Relaxed crystal structures

FeB (Cmcm), relaxed in LDA:
{"group": "Cmcm", "cell": {"a": 2.61, "b": 7.236, "c": 3.127}, "sites": [["Fe", "4c", 0, 0.1395, 0.25], ["B", "4c", 0, 0.4242, 0.25]]}

FeB (I41/amd), relaxed in LDA:
{"group": "I4_1/amd", "origin": 2, "cell": {"a": 2.871, "c": 14.674}, "sites": [["Fe", "8e", 0, 0.25, 0.1794], ["B", "8e", 0, 0.25, 0.0358]]}

FeRuAl2 (I4/mmm), relaxed in r2SCAN:
{"group": "I4/mmm", "cell": {"a": 4.02, "c": 6.469}, "sites": [["Fe", "2a", 0, 0, 0], ["Ru", "2b", 0, 0, 0.5], ["Al", "4d", 0, 0.5, 0.25]]}

FeRuAl2 (Fm-3m), relaxed in LDA:
{"group": "Fm-3m", "cell": {"a": 5.791}, "sites": [["Fe", "4a", 0, 0, 0], ["Ru", "4b", 0.5, 0.5, 0.5], ["Al", "8c", 0.25, 0.25, 0.25]]}
